Relaxed structures: I4/mmm Ba2ZrO4(001) on Fm-3m SnTe(100)

5 cells of Ba2ZrO4(001) on 4 of SnTe(100), with [120] along [011]; the film is strained by −4.2% and −4.2% in the plane and +3.3% along its normal. The learned potential PET-MAD placed the film on the substrate, for up to three pairs of terminations. DFT then relaxed up to 6 Å on each side of the interface, with the rest of the substrate held and the rest of the film rigid, and the same atoms of each slab alone.

The interface (30 Ba, 60 O, 28 Sn, 28 Te and 15 Zr atoms), relaxed in r2SCAN+rVV10:
161
Lattice="8.9622 0 0 0 8.9622 0 0 0 53.76" pbc="T T F"
Te 2.231 2.232 6.617
Te 6.712 2.232 6.617
Te 2.231 6.713 6.617
Te 6.712 6.713 6.617
Sn 0 0.02 6.721
Sn 4.481 0.02 6.721
Sn 0 4.501 6.721
Sn 4.481 4.501 6.721
Sn 2.232 2.244 9.638
Sn 6.713 2.244 9.638
Sn 2.232 6.725 9.638
Sn 6.713 6.725 9.638
Te 4.465 4.472 9.704
Te 8.946 4.472 9.704
Te 4.465 8.953 9.704
Te 8.946 8.953 9.704
Sn 0 0 12.938
Sn 4.481 0 12.938
Te 2.24 2.24 12.938
Te 6.722 2.24 12.938
Sn 0 4.481 12.938
Sn 4.481 4.481 12.938
Te 2.24 6.722 12.938
Te 6.722 6.722 12.938
Te 0 0 16.106
Te 4.481 0 16.106
Sn 2.24 2.24 16.106
Sn 6.722 2.24 16.106
Te 0 4.481 16.106
Te 4.481 4.481 16.106
Sn 2.24 6.722 16.106
Sn 6.722 6.722 16.106
Sn 0 0 19.275
Sn 4.481 0 19.275
Te 2.24 2.24 19.275
Te 6.722 2.24 19.275
Sn 0 4.481 19.275
Sn 4.481 4.481 19.275
Te 2.24 6.722 19.275
Te 6.722 6.722 19.275
Te 0.003 0.003 22.381
Te 4.485 4.487 22.432
Te 4.487 0.013 22.52
Sn 2.197 2.214 22.516
Sn 6.763 2.208 22.509
Te 0.006 4.495 22.521
Sn 2.206 6.789 22.531
Sn 6.777 6.772 22.523
Sn 4.483 4.5 25.335
Sn 4.504 0.009 25.444
Sn 8.955 4.499 25.445
Te 2.272 2.272 25.562
Te 6.721 2.292 25.557
Te 2.26 6.727 25.578
Te 6.708 6.729 25.575
Sn 0.031 0.06 26.091
O 0.049 0.094 28.121
Ba 0.983 2.824 28.943
Ba 2.767 8.186 28.939
Ba 6.342 1.03 28.952
Ba 4.57 4.615 28.966
Ba 8.138 6.389 28.953
O 3.785 1.954 29.055
O 7.228 3.832 29.051
O 1.904 5.372 29.061
O 5.315 7.281 29.058
O 1.81 1.001 30.847
O 8.167 1.86 30.856
O 0.955 7.356 30.858
O 7.307 8.214 30.861
Zr 3.635 1.913 31.093
Zr 7.257 3.686 31.094
Zr 1.865 5.529 31.099
Zr 5.478 7.308 31.098
O 6.364 5.499 31.24
O 4.557 0.129 31.278
O 5.449 2.803 31.252
O 2.753 3.718 31.272
O 0.078 4.609 31.271
O 3.671 6.41 31.269
Zr 0.078 0.127 31.36
Ba 4.562 4.609 33.201
O 0.08 0.131 33.339
Ba 6.249 1.066 33.264
Ba 1.016 2.919 33.266
O 7.296 3.619 33.349
Ba 8.103 6.301 33.262
Ba 2.866 8.154 33.266
O 3.564 1.867 33.355
O 1.813 5.606 33.357
O 5.557 7.347 33.352
O 6.35 1.026 35.937
O 0.973 2.818 35.937
O 4.558 4.611 35.937
O 8.143 6.403 35.937
O 2.766 8.196 35.937
Ba 0.079 0.131 36.026
Ba 3.663 1.924 36.026
Ba 7.248 3.716 36.026
Ba 1.871 5.509 36.026
Ba 5.456 7.301 36.026
O 4.558 0.131 38.105
O 1.866 1.025 38.104
Zr 6.351 1.027 38.103
O 8.142 1.923 38.105
Zr 0.974 2.819 38.103
O 5.451 2.818 38.104
O 2.765 3.716 38.105
O 0.073 4.61 38.104
Zr 4.559 4.612 38.103
O 6.35 5.508 38.105
O 3.658 6.402 38.104
Zr 8.143 6.404 38.103
O 0.973 7.301 38.105
Zr 2.766 8.197 38.103
O 7.243 8.195 38.104
Ba 0.078 0.132 40.18
Ba 3.663 1.924 40.18
Ba 7.248 3.716 40.18
Ba 1.871 5.509 40.18
Ba 5.455 7.301 40.18
O 6.351 1.027 40.272
O 0.973 2.819 40.272
O 4.558 4.612 40.272
O 8.143 6.404 40.272
O 2.766 8.197 40.272
O 0.075 0.135 42.847
O 3.66 1.927 42.847
O 7.245 3.719 42.847
O 1.868 5.512 42.847
O 5.452 7.304 42.847
Ba 6.35 1.028 42.942
Ba 0.973 2.82 42.942
Ba 4.558 4.612 42.942
Ba 8.142 6.405 42.942
Ba 2.765 8.197 42.942
Zr 0.074 0.131 45.034
O 4.537 0.122 45.035
O 1.866 1.024 45.034
Zr 3.659 1.924 45.034
O 8.121 1.915 45.035
O 5.45 2.816 45.034
O 2.744 3.707 45.035
Zr 7.244 3.716 45.034
O 0.073 4.608 45.034
Zr 1.867 5.509 45.034
O 6.329 5.499 45.035
O 3.658 6.401 45.034
O 0.952 7.292 45.035
Zr 5.451 7.301 45.034
O 7.243 8.193 45.034
Ba 6.354 1.03 47.09
Ba 0.977 2.822 47.09
Ba 4.562 4.615 47.09
Ba 8.147 6.407 47.09
Ba 2.77 8.2 47.09
O 0.074 0.131 47.151
O 3.659 1.923 47.151
O 7.244 3.716 47.151
O 1.867 5.508 47.151
O 5.452 7.301 47.151

The strained slab of I4/mmm Ba2ZrO4(001) alone (30 Ba, 60 O and 15 Zr atoms), relaxed in r2SCAN+rVV10:
105
Lattice="8.9622 0 0 0 8.9622 0 0 0 32" pbc="T T F"
O 0.08 0.141 6.953
Ba 6.358 1.043 7.013
O 3.665 1.934 6.953
Ba 0.981 2.835 7.013
O 7.25 3.726 6.953
Ba 4.566 4.628 7.013
O 1.873 5.519 6.953
Ba 8.15 6.42 7.013
O 5.458 7.311 6.953
Ba 2.773 8.212 7.013
Zr 0.082 0.144 9.069
O 4.558 0.142 9.07
O 1.876 1.035 9.068
Zr 3.667 1.937 9.069
O 8.143 1.934 9.07
O 5.461 2.827 9.068
O 2.766 3.727 9.07
Zr 7.251 3.729 9.069
O 0.084 4.62 9.068
Zr 1.874 5.522 9.069
O 6.351 5.519 9.07
O 3.668 6.412 9.068
O 0.973 7.311 9.07
Zr 5.459 7.314 9.069
O 7.253 8.205 9.068
Ba 6.357 1.041 11.161
Ba 0.98 2.834 11.161
Ba 4.564 4.626 11.161
Ba 8.149 6.419 11.161
Ba 2.772 8.211 11.161
O 0.08 0.145 11.256
O 3.665 1.938 11.256
O 7.25 3.73 11.256
O 1.873 5.523 11.256
O 5.457 7.315 11.256
O 6.355 1.039 13.834
O 0.978 2.831 13.834
O 4.563 4.624 13.834
O 8.148 6.416 13.834
O 2.77 8.209 13.834
Ba 0.083 0.144 13.922
Ba 3.668 1.937 13.922
Ba 7.253 3.729 13.922
Ba 1.876 5.521 13.922
Ba 5.461 7.314 13.922
O 4.562 0.144 16.001
O 1.871 1.038 16
Zr 6.356 1.04 16
O 8.147 1.936 16.001
Zr 0.979 2.832 16
O 5.456 2.83 16
O 2.77 3.729 16.001
O 0.078 4.623 16
Zr 4.563 4.624 16
O 6.355 5.521 16.001
O 3.663 6.415 16
Zr 8.148 6.417 16
O 0.978 7.314 16.001
Zr 2.771 8.209 16
O 7.248 8.208 16
Ba 0.083 0.145 18.076
Ba 3.668 1.937 18.076
Ba 7.253 3.729 18.076
Ba 1.875 5.522 18.076
Ba 5.46 7.314 18.076
O 6.356 1.04 18.168
O 0.978 2.832 18.168
O 4.563 4.625 18.168
O 8.148 6.417 18.168
O 2.771 8.21 18.168
O 0.08 0.148 20.743
O 3.665 1.94 20.743
O 7.25 3.732 20.743
O 1.872 5.525 20.743
O 5.457 7.317 20.743
Ba 6.355 1.04 20.838
Ba 0.977 2.833 20.838
Ba 4.562 4.625 20.838
Ba 8.147 6.418 20.838
Ba 2.77 8.21 20.838
Zr 0.079 0.144 22.93
O 4.541 0.135 22.931
O 1.871 1.036 22.93
Zr 3.664 1.937 22.93
O 8.126 1.927 22.931
O 5.455 2.829 22.93
O 2.749 3.72 22.931
Zr 7.249 3.729 22.93
O 0.078 4.621 22.93
Zr 1.871 5.522 22.93
O 6.334 5.512 22.931
O 3.663 6.414 22.93
O 0.956 7.305 22.931
Zr 5.456 7.314 22.93
O 7.248 8.206 22.93
O 0.079 0.144 25.047
Ba 6.359 1.043 24.986
O 3.664 1.936 25.047
Ba 0.982 2.835 24.986
O 7.249 3.729 25.047
Ba 4.567 4.628 24.986
O 1.872 5.521 25.047
Ba 8.152 6.42 24.986
O 5.456 7.314 25.047
Ba 2.774 8.212 24.986
